Relaxed structures from a DFT study of As on Si's site at the C core of the basal 30° Shockley partial in SiC (P63mc)

They can include metastable forms and reference structures, such as a clean host or a free molecule. Learned potentials proposed many of the starting structures, and made any amorphous part.

The defect in the dipole's cell (AsC448Si447, net moment 1 μB), relaxed in r2SCAN:
896
Lattice="19.1785 -20.1684 -0.681 18.2296 20.1684 0.7312 0 0 12.3107" pbc="T T T"
Si 20.818 -2.199 0.134
C 15.394 -0.33 0.086
Si 11.875 0.268 0.051
C 17.269 -17.957 0.191
Si 20.831 -17.332 0.194
C 20.897 -5.353 0.243
Si 19.106 -4.729 0.23
C 19.052 -2.834 0.159
C 24.431 -2.799 0.186
Si 15.494 -2.22 0.194
Si 26.208 -2.136 0.197
C 15.553 -15.434 0.287
C 20.888 -15.442 0.25
Si 19.113 -14.811 0.261
C 19.143 -12.914 0.294
C 24.504 -12.926 0.318
Si 15.587 -12.29 0.327
Si 20.927 -12.29 0.295
C 15.594 -10.404 0.326
C 20.933 -10.397 0.304
Si 17.371 -9.773 0.303
Si 22.714 -9.762 0.325
C 17.363 -7.879 0.285
C 22.706 -7.86 0.318
Si 15.584 -7.263 0.299
Si 20.919 -7.244 0.285
C 15.563 -5.376 0.272
Si 13.784 -4.758 0.312
Si 24.473 -4.695 0.279
C 13.743 -2.864 0.276
Si 10.25 -2.324 0.34
C 13.807 -12.904 0.366
C 10.258 -10.391 0.427
C 26.288 -10.401 0.386
Si 12.038 -9.777 0.376
C 12.034 -7.893 0.356
Si 10.254 -7.289 0.417
Si 26.285 -7.21 0.393
C 10.25 -5.415 0.421
C 26.28 -5.298 0.359
Si 28.071 -9.766 0.453
C 28.066 -7.854 0.478
Si 8.479 -4.793 0.497
Si 29.894 -4.698 0.543
C 8.487 -2.911 0.536
C 31.672 -5.35 0.596
C 29.939 -2.801 0.603
Si 4.992 -2.225 0.649
Si 8.675 0.257 0.616
C 3.217 -2.847 0.662
Si 31.753 -2.191 0.689
C 5.074 -0.33 0.743
C 31.879 -0.297 0.836
Si 3.319 0.315 0.773
Si 35.419 0.322 0.836
Si 30.142 0.345 0.91
C 3.425 2.202 0.871
Si 7.047 2.791 0.938
C 8.85 2.117 0.99
C 30.202 2.243 1.026
Si 33.739 2.845 0.961
C 7.092 4.686 0.998
Si 5.301 5.339 0.967
Si 7.112 7.863 1.045
Si 28.48 2.971 1.143
Si 10.699 5.302 1.13
Si 32.019 5.373 1.071
C 10.692 7.214 1.129
C 28.49 4.828 1.164
Si 26.711 5.42 1.241
C 26.709 7.297 1.232
Si 12.474 7.856 1.209
Si 28.489 7.903 1.173
C 12.465 9.755 1.217
Si 24.926 10.397 1.227
C 24.928 12.28 1.222
Si 12.472 12.924 1.248
C 24.998 2.253 1.316
C 12.499 4.686 1.26
C 23.182 4.753 1.323
Si 16.078 5.35 1.328
Si 21.405 5.372 1.343
C 16.053 7.246 1.285
C 21.384 7.264 1.31
Si 17.829 7.876 1.305
Si 23.154 7.896 1.285
C 17.818 9.765 1.292
C 23.15 9.776 1.266
Si 14.249 10.391 1.262
Si 19.596 10.398 1.292
C 14.253 12.291 1.282
C 19.602 12.291 1.298
Si 17.826 12.915 1.307
Si 23.157 12.905 1.269
C 17.851 14.804 1.338
C 23.172 14.789 1.299
Si 16.079 15.438 1.338
Si 21.406 15.428 1.335
Si 25.074 0.353 1.437
C 14.342 2.19 1.422
C 19.706 2.216 1.428
Si 12.528 2.79 1.358
Si 17.919 2.837 1.427
Si 23.224 2.865 1.372
C 17.866 4.726 1.359
C 16.131 17.333 1.399
Si 17.919 17.964 1.415
C 23.342 -0.297 1.527
Si 19.807 0.321 1.535
C 18.001 19.858 1.493
C 18.059 -0.322 1.574
Si 14.455 0.3 1.6
C 19.93 -17.96 1.719
Si 18.166 -17.329 1.738
C 16.394 -2.846 1.732
C 21.73 -2.822 1.695
Si 18.152 -2.21 1.686
Si 23.501 -2.181 1.69
C 12.663 -0.353 1.693
C 18.216 -15.439 1.794
Si 16.447 -14.807 1.825
Si 21.793 -14.815 1.799
C 21.821 -12.916 1.832
Si 18.254 -12.291 1.837
C 18.261 -10.402 1.841
Si 20.04 -9.768 1.84
C 14.695 -7.881 1.847
C 20.031 -7.871 1.825
Si 18.249 -7.254 1.817
C 18.226 -5.365 1.781
C 23.582 -5.334 1.82
Si 16.443 -4.74 1.793
Si 21.783 -4.717 1.776
C 27.206 -2.72 1.816
Si 12.831 -2.236 1.808
C 16.473 -12.913 1.857
Si 12.926 -12.277 1.915
Si 23.608 -12.294 1.854
C 12.929 -10.398 1.907
C 23.611 -10.396 1.871
Si 14.704 -9.773 1.868
Si 25.394 -9.758 1.915
C 25.388 -7.847 1.921
Si 12.915 -7.269 1.884
Si 23.598 -7.229 1.862
C 12.895 -5.38 1.867
Si 11.116 -4.762 1.944
Si 27.191 -4.653 1.904
C 11.068 -2.833 1.95
Si 9.365 -9.777 1.975
C 9.362 -7.899 1.961
Si 7.589 -7.28 2.022
Si 28.965 -7.223 2.034
C 7.597 -5.403 2.044
C 28.975 -5.317 2.051
Si 5.836 -4.754 2.104
Si 7.661 -2.264 2.118
Si 29.051 -2.158 2.144
Si 32.58 -4.722 2.159
C 5.874 -2.858 2.16
C 32.631 -2.825 2.227
Si 2.344 -2.209 2.213
C 7.824 -0.372 2.192
Si 34.43 -2.2 2.265
C 2.419 -0.315 2.289
Si 0.665 0.32 2.313
Si 6.021 0.292 2.274
Si 27.635 0.55 2.347
C 34.52 -0.306 2.364
Si 32.761 0.33 2.402
C 6.125 2.175 2.441
Si 4.343 2.823 2.428
C 29.273 -0.293 2.455
C 32.844 2.219 2.496
C 4.395 4.714 2.489
Si 9.788 2.736 2.626
Si 31.093 2.861 2.567
C 9.792 4.65 2.631
C 31.125 4.75 2.616
Si 8.002 5.314 2.563
C 8.01 7.224 2.589
C 27.619 2.369 2.706
Si 29.371 5.417 2.695
C 29.378 7.296 2.704
Si 9.793 7.852 2.657
C 9.788 9.757 2.681
Si 11.569 10.394 2.747
Si 25.852 2.918 2.825
C 25.827 4.791 2.799
Si 13.398 5.332 2.801
Si 24.055 5.396 2.845
C 13.376 7.232 2.763
C 24.044 7.282 2.821
Si 15.155 7.867 2.812
Si 20.494 7.884 2.846
Si 25.819 7.902 2.778
C 15.144 9.759 2.807
C 20.486 9.77 2.829
C 25.816 9.777 2.758
Si 16.925 10.394 2.829
Si 22.262 10.401 2.809
C 11.569 12.301 2.772
C 16.931 12.291 2.841
C 22.267 12.289 2.81
Si 15.152 12.916 2.83
Si 20.494 12.913 2.838
C 11.61 2.136 2.895
C 22.356 2.23 2.93
C 15.192 4.714 2.868
C 20.527 4.736 2.894
Si 18.746 5.361 2.89
C 18.721 7.255 2.851
C 15.177 14.807 2.861
C 20.515 14.8 2.868
Si 18.747 15.435 2.886
C 18.793 17.329 2.943
C 26.054 -0.247 2.991
Si 22.446 0.335 3.047
C 17.038 2.206 2.975
Si 15.242 2.826 2.95
Si 20.577 2.848 2.953
C 15.404 -0.334 3.131
C 20.699 -0.311 3.093
Si 17.152 0.311 3.088
C 19.05 -2.834 3.239
Si 20.815 -2.199 3.214
C 17.269 -17.957 3.268
Si 20.833 -17.333 3.269
C 20.889 -15.442 3.327
Si 19.114 -14.811 3.338
C 15.564 -5.376 3.346
C 20.896 -5.353 3.322
Si 19.106 -4.729 3.308
C 13.744 -2.868 3.332
C 24.448 -2.787 3.262
Si 15.494 -2.223 3.258
Si 26.236 -2.117 3.281
Si 11.794 0.257 3.294
C 15.553 -15.434 3.364
C 13.808 -12.904 3.443
C 19.143 -12.914 3.371
C 24.502 -12.923 3.396
Si 15.587 -12.29 3.403
Si 20.927 -12.29 3.372
C 15.594 -10.404 3.401
C 20.933 -10.398 3.382
Si 17.371 -9.773 3.38
Si 22.714 -9.763 3.403
C 12.034 -7.893 3.434
C 17.363 -7.88 3.361
C 22.706 -7.862 3.396
Si 15.585 -7.263 3.376
Si 20.919 -7.244 3.363
C 26.282 -5.298 3.435
Si 13.785 -4.76 3.384
Si 24.479 -4.689 3.356
C 10.257 -10.39 3.506
C 26.288 -10.402 3.464
Si 12.038 -9.777 3.452
Si 28.071 -9.766 3.53
Si 10.254 -7.29 3.485
Si 26.285 -7.21 3.469
C 10.248 -5.417 3.491
C 28.067 -7.854 3.555
Si 8.476 -4.795 3.583
Si 29.893 -4.699 3.626
C 8.475 -2.92 3.643
Si 10.229 -2.318 3.596
C 31.672 -5.35 3.675
C 3.218 -2.846 3.734
C 29.935 -2.803 3.694
Si 4.995 -2.222 3.716
Si 31.747 -2.186 3.774
C 5.08 -0.328 3.785
Si 3.324 0.314 3.83
Si 8.593 0.266 3.836
C 31.859 -0.293 3.933
Si 35.421 0.322 3.914
C 3.427 2.201 3.945
Si 30.102 0.353 4.006
Si 7.032 2.805 4.02
Si 33.739 2.846 4.039
Si 5.298 5.342 4.044
C 8.812 2.139 4.085
C 30.204 2.241 4.11
C 7.083 4.696 4.077
Si 32.02 5.373 4.148
Si 7.112 7.862 4.122
C 10.218 -0.507 4.153
Si 28.475 2.927 4.229
C 28.486 4.803 4.246
Si 10.7 5.3 4.2
C 10.692 7.214 4.205
C 12.504 4.69 4.331
Si 26.713 5.414 4.32
C 26.71 7.295 4.31
Si 12.474 7.855 4.286
Si 28.488 7.905 4.251
C 12.465 9.754 4.295
C 23.15 9.776 4.343
Si 14.249 10.391 4.34
Si 24.926 10.398 4.304
C 24.929 12.28 4.299
Si 12.471 12.924 4.326
Si 23.157 12.906 4.344
C 24.997 2.262 4.39
Si 12.539 2.799 4.424
Si 23.224 2.866 4.447
C 17.865 4.725 4.437
C 23.182 4.754 4.4
Si 16.077 5.349 4.406
Si 21.405 5.373 4.42
C 16.052 7.245 4.363
C 21.384 7.265 4.387
Si 17.828 7.876 4.383
Si 23.154 7.895 4.362
C 17.818 9.765 4.37
Si 19.596 10.398 4.37
C 14.253 12.291 4.359
C 19.602 12.291 4.376
Si 17.826 12.914 4.385
C 17.851 14.803 4.416
C 23.173 14.79 4.371
Si 16.079 15.438 4.415
Si 21.407 15.429 4.41
Si 25.113 0.37 4.498
C 14.358 2.192 4.494
C 19.704 2.215 4.507
Si 17.916 2.836 4.505
C 16.131 17.332 4.476
Si 17.92 17.964 4.493
C 23.362 -0.288 4.587
Si 19.798 0.32 4.614
C 18.002 19.858 4.571
C 12.849 -0.368 4.749
C 18.041 -0.32 4.655
Si 14.539 0.298 4.661
C 19.932 -17.961 4.796
Si 18.167 -17.329 4.816
C 16.383 -2.843 4.811
C 21.734 -2.819 4.77
Si 18.145 -2.209 4.764
Si 23.506 -2.173 4.762
C 18.216 -15.44 4.872
Si 16.447 -14.807 4.903
Si 21.79 -14.811 4.877
C 16.472 -12.912 4.935
C 21.819 -12.913 4.91
Si 18.254 -12.291 4.915
Si 23.607 -12.293 4.932
C 18.26 -10.402 4.919
C 23.611 -10.395 4.949
Si 14.709 -9.779 4.945
Si 20.039 -9.768 4.917
C 14.706 -7.894 4.925
C 20.03 -7.871 4.903
Si 18.247 -7.253 4.895
Si 23.598 -7.229 4.938
C 12.929 -5.419 4.944
C 18.223 -5.364 4.859
C 23.583 -5.334 4.894
Si 16.438 -4.738 4.871
Si 21.785 -4.716 4.852
C 27.197 -2.73 4.898
Si 12.876 -2.262 4.88
Si 12.926 -12.276 4.992
C 12.93 -10.397 4.985
Si 25.394 -9.758 4.993
C 9.365 -7.892 5.04
C 25.388 -7.846 4.998
Si 12.932 -7.288 4.961
Si 11.156 -4.84 5.016
Si 27.188 -4.657 4.982
C 11.168 -3.009 5.018
Si 9.366 -9.773 5.053
Si 7.588 -7.282 5.1
Si 28.965 -7.224 5.112
C 7.589 -5.408 5.123
C 28.973 -5.321 5.13
Si 5.826 -4.76 5.181
Si 32.582 -4.723 5.236
C 5.842 -2.872 5.239
Si 7.599 -2.255 5.193
Si 29.022 -2.147 5.223
C 32.636 -2.828 5.303
Si 2.35 -2.209 5.289
Si 34.432 -2.2 5.342
C 7.611 -0.362 5.289
C 2.435 -0.315 5.364
C 34.526 -0.307 5.439
Si 0.671 0.319 5.39
Si 5.925 0.307 5.359
C 29.161 -0.262 5.516
Si 32.773 0.332 5.47
C 6.101 2.187 5.521
Si 4.332 2.834 5.506
C 32.848 2.221 5.573
Si 31.097 2.863 5.641
C 4.389 4.721 5.567
Si 8.003 5.314 5.638
Si 9.805 2.748 5.684
C 9.798 4.656 5.707
C 31.127 4.752 5.692
C 8.01 7.224 5.667
Si 9.794 7.852 5.734
C 27.59 2.373 5.779
Si 29.373 5.42 5.764
C 13.375 7.23 5.841
C 29.379 7.297 5.779
C 9.788 9.757 5.759
C 25.817 9.779 5.836
Si 11.57 10.394 5.824
C 10.247 -0.515 5.89
Si 25.837 2.929 5.9
C 15.19 4.713 5.949
C 25.822 4.798 5.878
Si 13.395 5.328 5.881
Si 24.052 5.4 5.923
C 18.722 7.255 5.928
C 24.042 7.284 5.899
Si 15.155 7.866 5.89
Si 20.494 7.884 5.924
Si 25.819 7.903 5.854
C 15.144 9.759 5.885
C 20.486 9.77 5.907
Si 16.925 10.394 5.907
Si 22.262 10.401 5.887
C 11.569 12.301 5.85
C 16.931 12.29 5.919
C 22.268 12.29 5.887
Si 15.152 12.915 5.908
Si 20.494 12.914 5.915
C 15.178 14.806 5.939
C 20.517 14.801 5.945
C 25.947 -0.284 6.047
C 11.64 2.155 5.953
C 22.36 2.23 6.008
Si 15.238 2.825 6.029
Si 20.579 2.847 6.03
C 20.529 4.736 5.971
Si 18.747 5.361 5.968
Si 18.748 15.436 5.964
C 18.796 17.33 6.021
Si 22.458 0.336 6.114
Si 27.589 0.554 6.142
C 17.036 2.206 6.057
C 15.396 -0.33 6.241
C 20.707 -0.311 6.166
Si 11.872 0.268 6.197
Si 17.148 0.312 6.186
C 17.269 -17.957 6.346
Si 20.83 -17.332 6.349
C 19.052 -2.834 6.314
C 24.431 -2.799 6.341
Si 15.494 -2.219 6.348
Si 20.818 -2.199 6.289
C 15.553 -15.434 6.442
C 20.888 -15.442 6.405
Si 19.113 -14.811 6.416
C 19.143 -12.914 6.449
Si 20.927 -12.29 6.45
C 17.363 -7.879 6.44
Si 20.919 -7.244 6.44
C 15.563 -5.376 6.427
C 20.897 -5.353 6.398
Si 19.106 -4.729 6.385
Si 24.473 -4.695 6.434
C 13.743 -2.863 6.431
Si 26.208 -2.136 6.353
C 13.807 -12.904 6.521
C 24.504 -12.926 6.473
Si 15.587 -12.29 6.482
C 15.594 -10.404 6.482
C 20.933 -10.397 6.46
C 26.288 -10.401 6.541
Si 12.038 -9.777 6.532
Si 17.371 -9.773 6.459
Si 22.714 -9.762 6.48
C 12.034 -7.893 6.512
C 22.706 -7.86 6.473
Si 15.584 -7.262 6.454
Si 26.285 -7.21 6.548
C 26.28 -5.298 6.514
Si 13.784 -4.758 6.466
Si 10.251 -2.319 6.487
C 10.258 -10.391 6.583
Si 28.071 -9.766 6.608
C 28.066 -7.854 6.633
Si 10.254 -7.289 6.572
C 10.25 -5.415 6.575
Si 8.48 -4.792 6.646
Si 29.894 -4.698 6.699
C 8.488 -2.911 6.684
Si 8.675 0.26 6.714
C 31.672 -5.35 6.752
C 3.216 -2.848 6.817
C 29.939 -2.801 6.759
Si 4.991 -2.225 6.798
Si 31.753 -2.191 6.845
C 5.067 -0.331 6.892
Si 3.315 0.315 6.925
C 31.879 -0.297 6.992
Si 35.419 0.322 6.991
C 3.423 2.202 7.025
Si 30.142 0.345 7.066
C 8.849 2.114 7.144
Si 7.045 2.79 7.086
Si 33.739 2.845 7.117
Si 5.301 5.338 7.12
C 30.202 2.243 7.181
C 7.092 4.686 7.153
Si 32.019 5.373 7.226
Si 7.112 7.864 7.199
Si 28.48 2.971 7.298
C 28.49 4.828 7.319
Si 10.699 5.302 7.278
C 10.692 7.214 7.283
Si 28.489 7.903 7.329
C 12.498 4.685 7.415
Si 26.711 5.42 7.397
C 16.053 7.246 7.44
C 26.709 7.297 7.388
Si 12.474 7.856 7.364
Si 23.154 7.895 7.44
C 12.465 9.755 7.372
C 17.818 9.765 7.448
C 23.15 9.776 7.421
Si 14.249 10.391 7.417
Si 19.596 10.398 7.447
Si 24.926 10.397 7.383
C 14.253 12.291 7.437
C 24.928 12.28 7.378
Si 12.472 12.924 7.403
Si 23.157 12.905 7.423
C 24.998 2.253 7.471
Si 12.528 2.79 7.503
Si 23.224 2.865 7.527
C 17.866 4.726 7.514
C 23.182 4.753 7.478
Si 16.078 5.35 7.484
Si 21.405 5.372 7.498
C 21.384 7.264 7.465
Si 17.829 7.876 7.46
C 19.602 12.291 7.454
Si 17.826 12.914 7.463
C 17.851 14.804 7.493
C 23.172 14.789 7.453
Si 16.079 15.438 7.493
Si 21.406 15.428 7.489
Si 25.074 0.353 7.593
C 14.341 2.19 7.577
C 19.706 2.216 7.583
Si 17.919 2.838 7.582
C 16.131 17.333 7.554
Si 17.919 17.964 7.57
C 18.001 19.858 7.648
C 18.059 -0.322 7.73
C 23.342 -0.297 7.682
Si 19.808 0.321 7.69
Si 18.152 -2.21 7.841
Si 23.501 -2.181 7.845
C 12.664 -0.353 7.847
Si 14.458 0.3 7.753
C 19.93 -17.96 7.874
Si 18.166 -17.328 7.894
C 18.216 -15.439 7.95
C 18.226 -5.365 7.936
Si 16.443 -4.74 7.948
Si 21.783 -4.717 7.931
C 16.394 -2.846 7.887
C 21.73 -2.822 7.851
Si 16.447 -14.807 7.981
Si 21.791 -14.814 7.954
C 16.473 -12.913 8.012
C 21.821 -12.915 7.987
Si 18.254 -12.291 7.992
Si 23.607 -12.293 8.009
C 18.261 -10.402 7.996
C 23.611 -10.395 8.026
Si 14.704 -9.773 8.023
Si 20.04 -9.768 7.995
C 14.695 -7.881 8.002
C 20.031 -7.871 7.981
Si 12.915 -7.269 8.038
Si 18.249 -7.254 7.972
Si 23.598 -7.229 8.017
C 12.895 -5.38 8.022
C 23.582 -5.334 7.975
C 27.206 -2.72 7.972
Si 12.834 -2.236 7.962
Si 12.926 -12.277 8.071
C 12.929 -10.398 8.063
Si 9.365 -9.777 8.13
Si 25.394 -9.758 8.07
C 9.362 -7.899 8.117
C 25.388 -7.847 8.076
Si 11.116 -4.764 8.096
Si 27.191 -4.653 8.059
C 11.069 -2.832 8.103
Si 7.589 -7.28 8.176
Si 28.965 -7.222 8.19
C 7.597 -5.401 8.198
C 28.975 -5.317 8.207
Si 5.833 -4.758 8.257
Si 32.58 -4.722 8.315
C 5.87 -2.862 8.314
Si 7.656 -2.292 8.259
Si 29.051 -2.158 8.299
C 7.797 -0.387 8.301
C 32.631 -2.825 8.382
Si 2.343 -2.209 8.367
Si 34.43 -2.2 8.421
C 2.418 -0.316 8.444
Si 5.988 0.298 8.416
C 34.52 -0.306 8.52
Si 0.663 0.32 8.469
Si 27.635 0.55 8.503
C 29.273 -0.293 8.61
Si 32.762 0.33 8.557
C 6.123 2.175 8.594
Si 4.337 2.826 8.581
C 4.394 4.715 8.644
C 32.844 2.219 8.651
Si 31.093 2.861 8.722
Si 8 5.318 8.715
C 8.01 7.226 8.744
Si 9.799 2.753 8.751
C 9.792 4.655 8.785
C 31.125 4.75 8.771
Si 9.794 7.853 8.812
C 9.788 9.757 8.837
C 27.619 2.369 8.861
Si 29.371 5.417 8.851
C 13.376 7.232 8.918
C 29.378 7.296 8.86
Si 25.819 7.902 8.933
C 25.816 9.777 8.914
Si 11.57 10.394 8.902
C 11.569 12.301 8.928
C 11.607 2.137 9.049
Si 25.852 2.918 8.981
C 15.192 4.714 9.023
C 20.527 4.736 9.049
C 25.827 4.791 8.954
Si 13.398 5.332 8.956
Si 18.747 5.361 9.046
Si 24.055 5.396 9.001
C 18.721 7.255 9.006
C 24.044 7.282 8.977
Si 15.155 7.867 8.967
Si 20.494 7.884 9.002
C 15.144 9.759 8.962
C 20.486 9.77 8.985
Si 16.925 10.394 8.984
Si 22.262 10.401 8.964
C 16.931 12.291 8.997
C 22.267 12.289 8.965
Si 15.152 12.916 8.985
Si 20.493 12.913 8.993
C 15.177 14.807 9.017
C 20.515 14.8 9.023
Si 18.746 15.435 9.041
C 26.054 -0.247 9.146
C 17.038 2.206 9.13
C 22.356 2.23 9.086
Si 15.241 2.826 9.105
Si 20.577 2.848 9.108
C 18.793 17.328 9.099
C 20.699 -0.311 9.248
Si 17.152 0.311 9.244
Si 22.446 0.335 9.202
C 15.404 -0.334 9.286
C 17.269 -17.957 9.424
Si 20.831 -17.333 9.425
C 19.05 -2.834 9.395
C 24.448 -2.787 9.417
Si 15.495 -2.223 9.413
Si 20.816 -2.199 9.369
Si 26.236 -2.117 9.436
Si 11.816 0.268 9.442
C 15.553 -15.434 9.519
C 20.889 -15.442 9.483
Si 19.113 -14.811 9.494
C 19.143 -12.914 9.527
Si 20.927 -12.29 9.527
C 20.933 -10.398 9.537
Si 17.371 -9.773 9.536
C 17.363 -7.88 9.516
Si 15.585 -7.263 9.532
Si 20.919 -7.244 9.518
C 15.564 -5.377 9.502
C 20.896 -5.353 9.477
Si 13.786 -4.761 9.539
Si 19.106 -4.729 9.464
Si 24.479 -4.689 9.511
C 13.744 -2.868 9.487
C 13.808 -12.904 9.599
C 24.501 -12.921 9.551
Si 15.587 -12.29 9.558
C 15.594 -10.404 9.556
C 26.288 -10.401 9.619
Si 12.038 -9.776 9.608
Si 22.714 -9.763 9.558
C 12.034 -7.892 9.589
C 22.706 -7.862 9.552
Si 10.254 -7.29 9.64
Si 26.285 -7.21 9.625
C 10.248 -5.415 9.646
C 26.282 -5.298 9.59
C 10.257 -10.389 9.661
Si 28.071 -9.766 9.685
C 28.067 -7.854 9.71
Si 8.476 -4.799 9.738
Si 10.236 -2.342 9.747
C 31.672 -5.35 9.83
Si 29.893 -4.699 9.781
C 8.474 -2.912 9.797
C 29.935 -2.803 9.849
C 3.218 -2.846 9.889
Si 4.993 -2.225 9.87
Si 31.747 -2.186 9.929
C 5.081 -0.328 9.941
Si 3.319 0.314 9.985
As 8.579 0.275 9.975
C 31.859 -0.293 10.088
Si 35.421 0.322 10.069
C 3.426 2.202 10.1
Si 30.102 0.353 10.161
C 8.812 2.189 10.235
Si 7.004 2.825 10.172
Si 33.739 2.846 10.194
C 7.082 4.703 10.232
Si 5.294 5.347 10.199
C 10.241 -0.518 10.342
C 30.204 2.241 10.265
Si 32.02 5.373 10.303
Si 7.112 7.864 10.277
Si 28.475 2.927 10.385
C 28.486 4.803 10.401
Si 10.701 5.303 10.356
C 10.692 7.214 10.36
Si 12.474 7.855 10.441
Si 28.489 7.905 10.407
C 12.465 9.755 10.45
C 24.997 2.262 10.545
C 12.504 4.691 10.486
Si 26.713 5.414 10.475
C 16.052 7.245 10.518
C 21.384 7.265 10.543
C 26.71 7.295 10.465
Si 17.828 7.876 10.538
Si 23.154 7.896 10.517
C 17.818 9.765 10.525
C 23.15 9.776 10.498
Si 14.249 10.391 10.495
Si 19.596 10.398 10.525
Si 24.927 10.398 10.46
C 14.253 12.291 10.515
C 19.602 12.291 10.532
C 24.929 12.281 10.454
Si 12.471 12.924 10.481
Si 17.826 12.914 10.541
Si 23.157 12.905 10.499
C 23.172 14.789 10.527
C 14.356 2.191 10.649
Si 12.54 2.802 10.581
Si 23.224 2.866 10.602
C 17.865 4.725 10.592
C 23.182 4.754 10.555
Si 16.077 5.349 10.562
Si 21.405 5.373 10.575
C 17.852 14.803 10.571
Si 16.079 15.438 10.571
Si 21.406 15.428 10.565
C 16.131 17.332 10.631
Si 17.92 17.964 10.648
C 23.362 -0.288 10.742
Si 25.113 0.37 10.653
C 19.703 2.215 10.662
Si 17.916 2.836 10.661
C 18.002 19.858 10.727
C 18.041 -0.32 10.811
Si 14.54 0.298 10.817
Si 19.798 0.32 10.77
C 21.734 -2.819 10.926
Si 18.145 -2.209 10.92
Si 23.506 -2.173 10.917
C 12.845 -0.369 10.904
C 19.933 -17.961 10.951
Si 18.167 -17.329 10.972
C 18.216 -15.44 11.028
Si 21.789 -14.81 11.033
C 18.223 -5.364 11.014
C 23.583 -5.334 11.05
Si 16.438 -4.739 11.026
Si 21.785 -4.716 11.008
C 16.384 -2.843 10.966
Si 12.881 -2.265 11.037
Si 16.447 -14.807 11.059
C 16.472 -12.912 11.09
C 21.82 -12.913 11.065
Si 12.926 -12.276 11.148
Si 18.254 -12.291 11.07
Si 23.607 -12.293 11.089
C 12.93 -10.397 11.14
C 18.26 -10.402 11.074
C 23.611 -10.395 11.104
Si 14.709 -9.779 11.101
Si 20.039 -9.768 11.073
Si 25.394 -9.758 11.148
C 14.706 -7.894 11.08
C 20.03 -7.871 11.058
Si 12.932 -7.289 11.116
Si 18.247 -7.253 11.05
Si 23.598 -7.229 11.093
C 12.929 -5.419 11.1
Si 27.188 -4.657 11.138
C 27.197 -2.73 11.053
Si 9.366 -9.773 11.208
C 9.365 -7.891 11.195
C 25.388 -7.846 11.153
Si 11.157 -4.843 11.174
C 11.169 -3.008 11.176
Si 7.588 -7.282 11.256
Si 28.965 -7.224 11.268
C 7.589 -5.405 11.279
C 28.973 -5.321 11.285
Si 5.824 -4.763 11.337
Si 32.582 -4.723 11.391
C 5.839 -2.873 11.395
Si 7.595 -2.281 11.358
Si 2.35 -2.209 11.446
Si 29.022 -2.147 11.378
C 32.636 -2.828 11.458
Si 34.432 -2.2 11.497
C 7.604 -0.37 11.474
C 2.437 -0.315 11.521
Si 0.672 0.319 11.546
Si 5.906 0.314 11.52
C 34.526 -0.307 11.594
Si 32.773 0.332 11.626
C 29.161 -0.262 11.671
C 6.102 2.189 11.675
C 32.848 2.221 11.728
Si 4.328 2.837 11.662
C 4.389 4.722 11.722
Si 31.097 2.863 11.796
C 31.127 4.752 11.848
Si 8.003 5.317 11.796
C 8.01 7.225 11.822
C 27.59 2.373 11.934
Si 9.821 2.76 11.868
C 9.798 4.659 11.863
Si 29.373 5.42 11.92
C 29.379 7.297 11.934
Si 9.794 7.852 11.89
C 9.788 9.757 11.914
C 25.822 4.798 12.033
Si 13.396 5.329 12.038
C 13.375 7.23 11.997
Si 15.155 7.866 12.045
Si 25.819 7.903 12.01
C 15.144 9.759 12.04
C 25.817 9.779 11.991
Si 11.57 10.394 11.979
Si 22.262 10.401 12.042
C 11.569 12.301 12.005
C 22.268 12.29 12.043
C 10.245 -0.515 12.054
C 11.643 2.155 12.111
Si 25.837 2.929 12.055
C 15.19 4.713 12.104
C 20.529 4.736 12.126
Si 18.747 5.361 12.123
Si 24.052 5.4 12.078
C 18.722 7.255 12.084
C 24.042 7.284 12.054
Si 20.494 7.884 12.079
C 20.486 9.77 12.062
Si 16.925 10.394 12.062
C 16.931 12.29 12.075
Si 15.152 12.915 12.063
Si 20.494 12.914 12.071
C 15.178 14.806 12.094
C 20.517 14.801 12.101
Si 18.747 15.436 12.119
C 25.947 -0.284 12.202
C 17.035 2.206 12.212
C 22.36 2.23 12.163
Si 15.237 2.824 12.186
Si 20.579 2.847 12.185
C 18.797 17.33 12.176
C 20.707 -0.311 12.321
Si 17.147 0.312 12.341
Si 22.458 0.336 12.269
Si 27.589 0.554 12.297
